Relaxed structures from a DFT study of atomic Al adsorbed on Al-terminated θ-CuAl2(001) precovered with 2.7 dmap per nm²

They can include metastable forms and reference structures, such as a clean host or a free molecule. Learned potentials proposed many of the starting structures, and made any amorphous part.

A slab (Al81C25Cu30H60N5O5), relaxed in rev-vdW-DF2 with the first 60 atoms held:
206
Lattice="13.5152 0 0 0 13.5152 0 0 0 27.5" pbc="T T F"
Al 2.275 0.068 6
Al 5.474 0.428 6
Al 13.447 2.275 6
Al 3.131 2.635 6
Al 7.681 2.771 6
Al 10.88 3.131 6
Al 5.338 4.978 6
Al 8.537 5.338 6
Al 13.087 5.474 6
Al 2.771 5.834 6
Al 10.744 7.681 6
Al 0.428 8.041 6
Al 4.978 8.177 6
Al 8.177 8.537 6
Al 2.635 10.384 6
Al 5.834 10.744 6
Al 10.384 10.88 6
Al 0.068 11.24 6
Al 8.041 13.087 6
Al 11.24 13.447 6
Cu 0 0 7.218
Cu 9.461 1.352 7.218
Cu 5.406 2.703 7.218
Cu 1.352 4.055 7.218
Cu 10.812 5.406 7.218
Cu 6.758 6.758 7.218
Cu 2.703 8.109 7.218
Cu 12.164 9.461 7.218
Cu 8.109 10.812 7.218
Cu 4.055 12.164 7.218
Al 3.987 0.924 8.435
Al 7.186 1.284 8.435
Al 11.736 1.419 8.435
Al 1.419 1.779 8.435
Al 9.393 3.627 8.435
Al 12.591 3.987 8.435
Al 3.627 4.122 8.435
Al 6.826 4.482 8.435
Al 1.284 6.33 8.435
Al 4.482 6.69 8.435
Al 9.033 6.826 8.435
Al 12.232 7.186 8.435
Al 6.69 9.033 8.435
Al 9.889 9.393 8.435
Al 0.924 9.529 8.435
Al 4.122 9.889 8.435
Al 12.096 11.736 8.435
Al 1.779 12.096 8.435
Al 6.33 12.232 8.435
Al 9.529 12.591 8.435
Cu 0 0 9.653
Cu 9.461 1.352 9.653
Cu 5.406 2.703 9.653
Cu 1.352 4.055 9.653
Cu 10.812 5.406 9.653
Cu 6.758 6.758 9.653
Cu 2.703 8.109 9.653
Cu 12.164 9.461 9.653
Cu 8.109 10.812 9.653
Cu 4.055 12.164 9.653
Al 2.575 10.396 10.623
Al 13.369 2.317 10.738
Al 3.082 2.532 10.683
Al 7.711 2.873 10.693
Al 8.215 8.504 10.714
Al 5.829 10.654 10.691
Al 11.248 13.378 10.717
Al 5.484 0.408 10.795
Al 10.874 3.163 10.799
Al 5.297 5.017 10.792
Al 13.059 5.519 10.793
Al 2.787 5.869 10.787
Al 10.757 7.657 10.812
Al 4.963 8.1 10.845
Al 10.398 10.866 10.778
Al 7.998 13.109 10.817
Al 8.567 5.432 10.908
Al 0.411 8.105 10.875
Al 0.018 11.244 10.931
Al 2.196 13.493 10.902
Cu 9.464 1.291 12.11
Cu 5.383 2.722 12.09
Cu 1.259 4.122 12.136
Cu 12.071 9.492 12.133
Cu 8.163 10.888 12.104
Cu 10.789 5.378 12.226
Cu 6.74 6.723 12.174
Cu 2.728 8.189 12.237
Cu 3.967 12.178 12.192
Cu 13.439 13.495 12.209
Al 11.744 1.594 12.844
Al 3.61 4.231 12.84
Al 3.911 1.058 12.947
Al 1.406 1.908 12.933
Al 1.141 6.396 12.907
Al 9.732 9.143 12.929
Al 9.851 12.507 12.856
Al 7.218 1.392 12.993
Al 9.276 3.577 12.992
Al 6.871 4.414 13.008
Al 4.527 9.887 12.966
Al 6.31 12.207 12.981
Al 6.947 9.004 13.072
Al 1.99 10.569 13.139
Al 11.686 7.28 13.432
Al 12.725 4.435 13.534
Al 4.664 7.116 13.495
Al 8.841 6.64 13.6
Al 12.751 11.487 13.642
Al 0.322 8.729 13.671
Al 1.924 13.026 13.738
O 4.084 5.405 14.239
O 6.775 0.036 14.287
O 11.954 2.802 14.271
O 10.968 12.027 14.29
H 5.208 0.993 15.251
O 8.441 6.476 15.341
H 10.052 1.26 15.439
H 1.802 4.009 15.397
H 9.014 10.407 15.386
H 8.458 12.093 15.419
C 6.082 0.363 15.524
H 4.873 12.087 15.457
H 0.784 2.586 15.6
H 3.892 3.021 15.588
H 5.583 3.579 15.633
C 11.752 2.587 15.68
H 9.619 2.951 15.739
C 4.131 5.18 15.662
H 2.64 7.437 15.652
N 4.769 7.548 15.669
H 3.314 9.065 15.737
C 10.589 11.883 15.678
N 13.306 4.469 15.752
H 0.936 6.229 15.823
H 6.782 8.141 15.794
H 5.598 9.49 15.754
H 12.623 13.493 15.826
H 7.377 2.054 15.911
H 6.121 5.977 15.942
H 11.493 9.938 15.905
C 9.169 11.385 15.866
N 12.976 11.415 15.943
H 12.457 1.804 16.003
C 10.335 2.157 16.008
C 0.964 3.604 15.972
C 4.571 3.774 16.021
H 3.118 5.361 16.067
H 12.727 6.458 16.124
C 3.442 8.036 16.103
C 5.801 8.486 16.149
H 11.285 4.612 16.245
C 5.081 6.214 16.229
H 10.304 6.214 16.201
H 9.784 8.533 16.158
H 1.46 10.816 16.219
C 5.583 12.582 16.166
H 10.662 12.88 16.15
C 0.062 5.793 16.325
H 0.265 9.492 16.291
C 11.615 10.961 16.306
H 6.446 11.907 16.295
H 0.757 13.038 16.276
C 7.016 1.149 16.426
C 12.106 3.89 16.375
C 13.211 12.789 16.423
C 9.266 6.504 16.484
C 0.458 10.536 16.577
H 7.885 0.534 16.707
H 2.987 13.058 16.736
H 8.954 11.292 16.945
H 3.915 1.039 17.015
H 8.569 4.534 17.03
C 9.337 7.965 16.993
H 10.242 1.947 17.086
H 1.22 3.561 17.05
H 4.577 3.652 17.117
H 8.307 8.332 17.118
H 3.363 8.014 17.207
H 6.496 1.445 17.348
H 5.011 6.237 17.335
H 11.931 8.055 17.323
H 5.793 8.509 17.257
C 3.735 0.028 17.406
H 0.245 5.718 17.416
H 11.487 10.929 17.406
H 12.258 3.723 17.461
C 8.737 5.508 17.514
N 4.977 12.786 17.481
H 12.944 12.884 17.495
H 4.033 10.861 17.598
H 0.406 10.64 17.68
H 7.774 5.851 17.927
C 4.755 11.511 18.145
N 10.059 8.298 18.218
H 5.707 10.966 18.233
C 11.427 7.834 18.276
H 3.303 0.122 18.414
H 9.438 5.368 18.352
H 11.526 6.739 18.468
H 11.966 8.357 19.084
H 4.359 11.685 19.156
H 8.324 8.505 19.372
C 9.348 8.115 19.469
H 9.281 7.059 19.812
H 9.858 8.685 20.263

A slab (Al81C25Cu30H60N5O5), relaxed in rev-vdW-DF2 with the first 60 atoms held:
206
Lattice="13.5152 0 0 0 13.5152 0 0 0 27.5" pbc="T T F"
Al 2.275 0.068 6
Al 5.474 0.428 6
Al 13.447 2.275 6
Al 3.131 2.635 6
Al 7.681 2.771 6
Al 10.88 3.131 6
Al 5.338 4.978 6
Al 8.537 5.338 6
Al 13.087 5.474 6
Al 2.771 5.834 6
Al 10.744 7.681 6
Al 0.428 8.041 6
Al 4.978 8.177 6
Al 8.177 8.537 6
Al 2.635 10.384 6
Al 5.834 10.744 6
Al 10.384 10.88 6
Al 0.068 11.24 6
Al 8.041 13.087 6
Al 11.24 13.447 6
Cu 0 0 7.218
Cu 9.461 1.352 7.218
Cu 5.406 2.703 7.218
Cu 1.352 4.055 7.218
Cu 10.812 5.406 7.218
Cu 6.758 6.758 7.218
Cu 2.703 8.109 7.218
Cu 12.164 9.461 7.218
Cu 8.109 10.812 7.218
Cu 4.055 12.164 7.218
Al 3.987 0.924 8.435
Al 7.186 1.284 8.435
Al 11.736 1.419 8.435
Al 1.419 1.779 8.435
Al 9.393 3.627 8.435
Al 12.591 3.987 8.435
Al 3.627 4.122 8.435
Al 6.826 4.482 8.435
Al 1.284 6.33 8.435
Al 4.482 6.69 8.435
Al 9.033 6.826 8.435
Al 12.232 7.186 8.435
Al 6.69 9.033 8.435
Al 9.889 9.393 8.435
Al 0.924 9.529 8.435
Al 4.122 9.889 8.435
Al 12.096 11.736 8.435
Al 1.779 12.096 8.435
Al 6.33 12.232 8.435
Al 9.529 12.591 8.435
Cu 0 0 9.653
Cu 9.461 1.352 9.653
Cu 5.406 2.703 9.653
Cu 1.352 4.055 9.653
Cu 10.812 5.406 9.653
Cu 6.758 6.758 9.653
Cu 2.703 8.109 9.653
Cu 12.164 9.461 9.653
Cu 8.109 10.812 9.653
Cu 4.055 12.164 9.653
Al 5.319 5.004 10.749
Al 8.502 5.284 10.722
Al 13.113 5.547 10.7
Al 11.24 13.371 10.739
Al 5.413 0.423 10.833
Al 13.406 2.312 10.796
Al 3.149 2.601 10.769
Al 7.664 2.777 10.785
Al 10.897 3.142 10.838
Al 10.736 7.706 10.792
Al 0.448 8.068 10.845
Al 4.959 8.194 10.83
Al 8.198 8.57 10.812
Al 5.81 10.722 10.751
Al 10.379 10.815 10.831
Al 0.133 11.221 10.775
Al 7.994 13.079 10.773
Al 2.287 0.038 10.866
Al 2.766 5.879 10.865
Al 2.673 10.383 10.893
Cu 9.511 1.404 12.133
Cu 5.417 2.638 12.126
Cu 10.804 5.383 12.104
Cu 6.837 6.824 12.068
Cu 2.713 8.099 12.141
Cu 0.094 0.013 12.181
Cu 1.41 4.1 12.157
Cu 12.113 9.431 12.179
Cu 8.168 10.773 12.157
Cu 3.981 12.234 12.232
Al 9.104 6.919 12.846
Al 1.629 1.78 12.861
Al 3.762 4.277 12.917
Al 7.236 1.13 12.962
Al 11.801 1.446 12.993
Al 9.143 3.737 12.964
Al 12.374 7.095 12.963
Al 6.415 9.169 12.976
Al 6.339 12.15 13.024
Al 9.676 12.624 12.972
Al 12.692 4.188 13.057
Al 6.682 4.562 13.128
Al 0.948 9.681 13.051
Al 12.191 11.742 13.059
Al 4.728 6.695 13.184
Al 1.325 6.358 13.345
Al 4.51 0.779 13.546
Al 10.02 9.814 13.526
Al 3.897 10.076 13.454
Al 1.795 12.144 13.57
O 2.868 1.534 14.226
O 12.183 2.817 14.305
O 9.472 8.08 14.251
Al 3.394 8.003 14.866
H 10.31 3.271 15.087
O 1.846 6.962 15.126
H 3.66 3.138 15.268
H 1.276 3.542 15.324
O 2.03 12.347 15.346
H 8.129 5.986 15.427
H 7.797 8.457 15.418
C 3.001 2.26 15.464
C 11.342 3.087 15.46
H 11.785 5.196 15.515
C 8.822 8.042 15.536
H 8.753 12.067 15.541
H 6.944 1.473 15.578
H 7.733 10.615 15.621
H 5.759 2.793 15.67
N 4.945 0.828 15.762
H 11.04 0.964 15.758
N 9.828 10.264 15.768
H 6.285 12.723 15.838
H 13.15 13.202 15.82
H 12.779 7.006 15.948
H 11.085 11.946 15.874
H 0.941 1.929 16.004
C 1.668 2.751 15.982
H 0.701 10.917 16.03
C 8.632 11.091 16.036
H 4.558 12.279 16.01
C 6.014 1.799 16.066
C 8.729 6.633 16.089
H 11.916 10.382 16.063
C 11.829 4.324 16.186
H 3.534 5.239 16.221
H 9.73 6.188 16.193
C 11.008 10.946 16.322
C 5.325 13.015 16.288
C 3.68 1.278 16.39
C 11.352 1.854 16.361
H 5.206 5.794 16.384
C 9.675 8.94 16.409
C 1.206 11.852 16.377
H 3.018 0.405 16.467
H 8.831 2.711 16.501
H 12.866 4.189 16.531
C 1.352 6.744 16.453
H 0.093 8.492 16.46
H 10.676 8.484 16.491
H 1.262 5.653 16.611
H 12.388 1.684 16.684
C -0.001 7.412 16.655
C 0.149 12.884 16.741
H 8.82 0.954 16.839
C 4.21 5.833 16.849
N 3.749 7.233 16.892
H 1.781 3.154 17.003
H 11.195 4.508 17.065
H 8.246 6.649 17.08
H 5.683 8.008 17.147
H 8.514 11.243 17.128
H 0.63 0.245 17.203
H 6.17 1.855 17.16
C 9.11 1.952 17.246
H 3.875 1.71 17.391
C 2.382 7.339 17.432
H 9.253 9.048 17.427
H 2.683 10.597 17.367
H 10.921 11.037 17.423
H 5.433 13.056 17.39
H 2.176 8.414 17.549
H 12.926 12.506 17.461
N 10.528 2.019 17.553
C 4.703 8.062 17.645
H 4.367 9.108 17.636
C 2.1 11.523 17.592
H 13.151 7.259 17.686
H 2.836 12.336 17.678
H 4.251 5.409 17.872
H 13.326 10.306 18.137
H 8.524 2.134 18.16
H 10.659 0.004 18.282
H 2.299 6.863 18.43
C 10.874 1.056 18.586
H 4.801 7.711 18.689
H 11.943 1.127 18.829
N 1.407 11.46 18.878
C 0.482 10.349 19.004
H 0.997 9.365 19.089
H 10.293 1.269 19.496
H 13.382 10.479 19.909
H 2.98 12.372 19.926
H 3.005 10.581 20.011
C 2.341 11.479 19.988
H 1.79 11.512 20.94

A slab (Al81C25Cu30H60N5O5), relaxed in rev-vdW-DF2 with the first 60 atoms held:
206
Lattice="13.5152 0 0 0 13.5152 0 0 0 27.5" pbc="T T F"
Al 2.275 0.068 6
Al 5.474 0.428 6
Al 13.447 2.275 6
Al 3.131 2.635 6
Al 7.681 2.771 6
Al 10.88 3.131 6
Al 5.338 4.978 6
Al 8.537 5.338 6
Al 13.087 5.474 6
Al 2.771 5.834 6
Al 10.744 7.681 6
Al 0.428 8.041 6
Al 4.978 8.177 6
Al 8.177 8.537 6
Al 2.635 10.384 6
Al 5.834 10.744 6
Al 10.384 10.88 6
Al 0.068 11.24 6
Al 8.041 13.087 6
Al 11.24 13.447 6
Cu 0 0 7.218
Cu 9.461 1.352 7.218
Cu 5.406 2.703 7.218
Cu 1.352 4.055 7.218
Cu 10.812 5.406 7.218
Cu 6.758 6.758 7.218
Cu 2.703 8.109 7.218
Cu 12.164 9.461 7.218
Cu 8.109 10.812 7.218
Cu 4.055 12.164 7.218
Al 3.987 0.924 8.435
Al 7.186 1.284 8.435
Al 11.736 1.419 8.435
Al 1.419 1.779 8.435
Al 9.393 3.627 8.435
Al 12.591 3.987 8.435
Al 3.627 4.122 8.435
Al 6.826 4.482 8.435
Al 1.284 6.33 8.435
Al 4.482 6.69 8.435
Al 9.033 6.826 8.435
Al 12.232 7.186 8.435
Al 6.69 9.033 8.435
Al 9.889 9.393 8.435
Al 0.924 9.529 8.435
Al 4.122 9.889 8.435
Al 12.096 11.736 8.435
Al 1.779 12.096 8.435
Al 6.33 12.232 8.435
Al 9.529 12.591 8.435
Cu 0 0 9.653
Cu 9.461 1.352 9.653
Cu 5.406 2.703 9.653
Cu 1.352 4.055 9.653
Cu 10.812 5.406 9.653
Cu 6.758 6.758 9.653
Cu 2.703 8.109 9.653
Cu 12.164 9.461 9.653
Cu 8.109 10.812 9.653
Cu 4.055 12.164 9.653
Al 8.501 5.285 10.722
Al 13.113 5.548 10.698
Al 5.809 10.72 10.749
Al 11.239 13.372 10.741
Al 5.411 0.424 10.834
Al 13.403 2.313 10.795
Al 3.148 2.601 10.77
Al 7.663 2.777 10.786
Al 10.895 3.143 10.839
Al 5.318 5.005 10.75
Al 10.734 7.707 10.79
Al 0.447 8.068 10.844
Al 4.957 8.192 10.832
Al 8.195 8.571 10.813
Al 10.378 10.816 10.831
Al 0.131 11.222 10.776
Al 7.992 13.08 10.773
Al 2.285 0.039 10.867
Al 2.766 5.88 10.865
Al 2.671 10.384 10.892
Cu 9.509 1.405 12.134
Cu 5.414 2.639 12.127
Cu 10.802 5.384 12.104
Cu 6.835 6.824 12.07
Cu 2.712 8.099 12.142
Cu 0.089 0.015 12.18
Cu 1.409 4.102 12.156
Cu 12.109 9.431 12.179
Cu 8.165 10.774 12.156
Cu 3.976 12.234 12.232
Al 9.103 6.921 12.847
Al 1.624 1.783 12.861
Al 3.761 4.28 12.918
Al 7.233 1.131 12.963
Al 11.799 1.453 12.993
Al 9.139 3.738 12.964
Al 12.371 7.095 12.961
Al 6.412 9.171 12.975
Al 0.945 9.68 13.05
Al 6.335 12.152 13.021
Al 9.675 12.625 12.971
Al 12.693 4.195 13.059
Al 6.678 4.562 13.132
Al 12.188 11.741 13.06
Al 4.729 6.698 13.193
Al 1.323 6.36 13.345
Al 4.502 0.779 13.546
Al 10.014 9.817 13.526
Al 3.892 10.076 13.455
Al 1.787 12.144 13.567
O 2.862 1.538 14.224
O 12.182 2.824 14.305
O 9.471 8.081 14.252
Al 3.391 8.005 14.872
H 10.31 3.288 15.085
O 1.838 6.969 15.126
H 3.664 3.136 15.27
H 1.284 3.559 15.322
O 2.014 12.35 15.344
H 8.138 5.982 15.428
H 7.789 8.451 15.412
C 2.998 2.263 15.463
C 11.341 3.099 15.459
H 11.793 5.207 15.515
C 8.816 8.044 15.535
H 8.719 12.067 15.529
H 6.934 1.437 15.585
H 7.709 10.608 15.61
H 5.763 2.769 15.682
N 4.929 0.813 15.762
H 11.034 0.976 15.756
N 9.806 10.272 15.768
H 6.25 12.692 15.832
H 13.137 13.22 15.811
H 12.765 7.029 15.928
H 11.052 11.963 15.875
H 0.933 1.949 15.999
C 1.667 2.764 15.979
H 0.672 10.929 16.023
C 8.604 11.092 16.028
H 4.517 12.268 16
C 6.007 1.771 16.073
C 8.73 6.635 16.092
H 11.892 10.406 16.074
C 11.832 4.333 16.185
H 3.513 5.249 16.241
H 9.733 6.197 16.204
C 10.978 10.965 16.326
C 5.293 12.994 16.282
C 3.667 1.274 16.39
C 11.343 1.867 16.36
H 5.185 5.801 16.414
H 0.08 8.514 16.441
C 9.659 8.949 16.41
C 1.183 11.86 16.372
H 2.998 0.407 16.466
H 8.817 2.705 16.472
H 12.868 4.194 16.531
C 1.333 6.76 16.451
H 10.662 8.5 16.498
H 1.237 5.671 16.614
C 13.496 7.435 16.64
H 12.377 1.696 16.692
C 0.132 12.9 16.733
H 8.813 0.952 16.832
C 4.186 5.845 16.87
N 3.728 7.246 16.904
H 1.782 3.165 17.001
H 11.198 4.519 17.065
H 8.239 6.651 17.079
H 8.479 11.247 17.118
H 0.619 0.258 17.195
H 6.161 1.82 17.168
C 9.094 1.956 17.229
H 5.662 8.016 17.172
H 3.866 1.704 17.391
C 2.358 7.357 17.434
H 9.231 9.056 17.426
H 2.651 10.596 17.361
H 10.884 11.059 17.426
H 5.4 13.028 17.385
N 10.509 2.035 17.546
H 2.153 8.433 17.545
H 12.904 12.528 17.451
H 4.345 9.123 17.642
C 2.072 11.524 17.588
H 13.124 7.286 17.668
C 4.678 8.076 17.661
H 2.812 12.333 17.679
H 4.219 5.425 17.895
H 8.5 2.147 18.136
H 13.279 10.335 18.125
H 10.646 0.025 18.29
H 2.266 6.887 18.434
C 10.853 1.08 18.588
H 4.765 7.732 18.708
H 11.92 1.16 18.838
N 1.378 11.46 18.874
C 0.437 10.361 18.992
H 0.937 9.368 19.068
H 10.264 1.296 19.492
H 13.34 10.493 19.898
H 2.967 12.337 19.927
H 2.964 10.545 19.995
C 2.314 11.454 19.982
H 1.765 11.486 20.936

A slab (Al81C25Cu30H60N5O5), relaxed in rev-vdW-DF2 with the first 60 atoms held:
206
Lattice="13.5152 0 0 0 13.5152 0 0 0 27.5" pbc="T T F"
Al 2.275 0.068 6
Al 5.474 0.428 6
Al 13.447 2.275 6
Al 3.131 2.635 6
Al 7.681 2.771 6
Al 10.88 3.131 6
Al 5.338 4.978 6
Al 8.537 5.338 6
Al 13.087 5.474 6
Al 2.771 5.834 6
Al 10.744 7.681 6
Al 0.428 8.041 6
Al 4.978 8.177 6
Al 8.177 8.537 6
Al 2.635 10.384 6
Al 5.834 10.744 6
Al 10.384 10.88 6
Al 0.068 11.24 6
Al 8.041 13.087 6
Al 11.24 13.447 6
Cu 0 0 7.218
Cu 9.461 1.352 7.218
Cu 5.406 2.703 7.218
Cu 1.352 4.055 7.218
Cu 10.812 5.406 7.218
Cu 6.758 6.758 7.218
Cu 2.703 8.109 7.218
Cu 12.164 9.461 7.218
Cu 8.109 10.812 7.218
Cu 4.055 12.164 7.218
Al 3.987 0.924 8.435
Al 7.186 1.284 8.435
Al 11.736 1.419 8.435
Al 1.419 1.779 8.435
Al 9.393 3.627 8.435
Al 12.591 3.987 8.435
Al 3.627 4.122 8.435
Al 6.826 4.482 8.435
Al 1.284 6.33 8.435
Al 4.482 6.69 8.435
Al 9.033 6.826 8.435
Al 12.232 7.186 8.435
Al 6.69 9.033 8.435
Al 9.889 9.393 8.435
Al 0.924 9.529 8.435
Al 4.122 9.889 8.435
Al 12.096 11.736 8.435
Al 1.779 12.096 8.435
Al 6.33 12.232 8.435
Al 9.529 12.591 8.435
Cu 0 0 9.653
Cu 9.461 1.352 9.653
Cu 5.406 2.703 9.653
Cu 1.352 4.055 9.653
Cu 10.812 5.406 9.653
Cu 6.758 6.758 9.653
Cu 2.703 8.109 9.653
Cu 12.164 9.461 9.653
Cu 8.109 10.812 9.653
Cu 4.055 12.164 9.653
Al 3.092 2.603 10.745
Al 8.539 5.252 10.738
Al 2.612 10.419 10.731
Al 10.408 10.933 10.708
Al 2.241 0.048 10.823
Al 5.516 0.44 10.788
Al 13.409 2.298 10.768
Al 10.88 3.129 10.822
Al 5.337 4.968 10.797
Al 2.741 5.847 10.815
Al 10.696 7.702 10.788
Al 0.452 8.01 10.785
Al 4.965 8.199 10.773
Al 8.196 8.548 10.846
Al 5.8 10.713 10.754
Al 0.058 11.255 10.821
Al 8.057 13.083 10.812
Al 11.254 13.442 10.818
Al 7.687 2.696 10.873
Al 13.102 5.457 10.853
Cu 9.417 1.289 12.096
Cu 6.815 6.797 12.126
Cu 2.701 8.085 12.131
Cu 12.231 9.47 12.103
Cu 8.101 10.804 12.132
Cu 4.032 12.237 12.15
Cu 5.511 2.663 12.178
Cu 1.317 4.152 12.18
Cu 10.915 5.373 12.197
Cu 13.499 13.446 12.153
Al 3.803 1.052 12.919
Al 12.419 7.182 12.864
Al 1.109 9.843 12.912
Al 6.377 12.382 12.871
Al 11.866 1.566 12.984
Al 3.679 4.114 12.958
Al 7.017 4.513 13.007
Al 4.538 6.602 12.964
Al 9.093 6.773 13.004
Al 6.453 9.124 12.973
Al 9.985 9.504 13.011
Al 9.756 12.451 13.031
Al 1.314 1.846 13.056
Al 3.999 9.982 13.109
Al 9.545 3.584 13.238
Al 12.276 11.602 13.443
Al 12.707 4.042 13.533
Al 1.804 6.207 13.536
Al 1.829 12.379 13.454
Al 7.326 1.779 13.756
O 0.163 6.951 14.2
O 6.724 0.002 14.306
O 9.478 8.151 14.269
Al 9.881 1.146 14.608
H 7.647 8.694 15.1
O 12.647 11.128 15.107
O 12.94 4.157 15.306
H 0.873 8.574 15.279
H 4.683 2.146 15.414
C 8.672 8.435 15.448
H 12.014 8.889 15.371
C 0.26 7.662 15.455
H 6.081 11.135 15.491
H 5.41 3.75 15.557
H 4.233 6.899 15.569
H 9.37 10.488 15.562
C 6.203 13.303 15.633
H 5.108 13.428 15.579
H 13.349 0.14 15.694
H 3.429 0.413 15.699
N 2.232 6.251 15.734
H 8.246 6.321 15.692
H 3.042 8.215 15.664
N 1.712 12.699 15.748
H 1.899 1.292 15.847
H 3.564 4.633 15.785
N 6.751 2.186 15.922
H 10.438 4.815 15.851
H 11.734 7.205 15.947
C 5.391 2.744 16.002
H 11.712 2.659 16.031
H 1.835 4.192 15.966
C 12.417 8.065 15.975
H 1.908 10.603 15.972
H 3.435 11.512 15.996
H 7.648 4.079 16.146
C 3.299 7.219 16.052
C 6.522 11.91 16.142
C 2.443 0.394 16.174
C 2.611 4.918 16.245
C 9.262 9.601 16.207
H 7.61 11.765 16.171
C 8.626 7.173 16.31
C 2.388 11.523 16.333
C 0.33 12.874 16.3
C 12.16 3.622 16.362
C 0.966 6.688 16.368
C 12.954 11.643 16.364
C 6.819 0.844 16.536
H 0.317 5.806 16.451
H 6.122 8.009 16.489
H 8.681 2.701 16.6
C 7.658 3.099 16.643
H 9.658 6.929 16.598
H 10.251 9.33 16.597
H 7.888 0.604 16.668
C 11.03 4.566 16.747
H 11.133 12.802 16.668
H 6.099 6.276 16.936
H 13.489 10.853 16.939
H 12.503 8.419 17.016
H 5.056 2.807 17.056
H 3.45 7.267 17.147
H 8.615 9.851 17.06
H 11.439 5.494 17.178
H 11.047 11.117 17.234
H 6.116 11.774 17.158
C 11.696 11.995 17.166
H 2.551 0.407 17.277
H 0.316 2.573 17.282
H 2.726 4.946 17.347
C 6.416 7.293 17.271
H 0.442 13.265 17.331
H 1.161 7.12 17.368
H 2.356 11.56 17.439
H 6.325 0.844 17.528
H 10.37 4.116 17.503
N 7.843 7.369 17.523
C 13.089 3.362 17.561
H 7.332 3.207 17.695
H 0.146 4.284 17.752
H 11.067 1.672 17.883
H 5.861 7.54 18.189
H 11.953 12.312 18.189
H 8.042 5.41 18.389
C 8.242 6.483 18.605
H 12.478 0.907 18.67
C 11.741 1.738 18.75
N 12.395 3.035 18.802
H 9.317 6.594 18.803
H 7.691 6.751 19.518
H 11.149 1.58 19.665
H 0.615 2.362 19.869
C 13.296 3.104 19.938
H 0.223 4.108 20.007
H 12.744 2.902 20.867
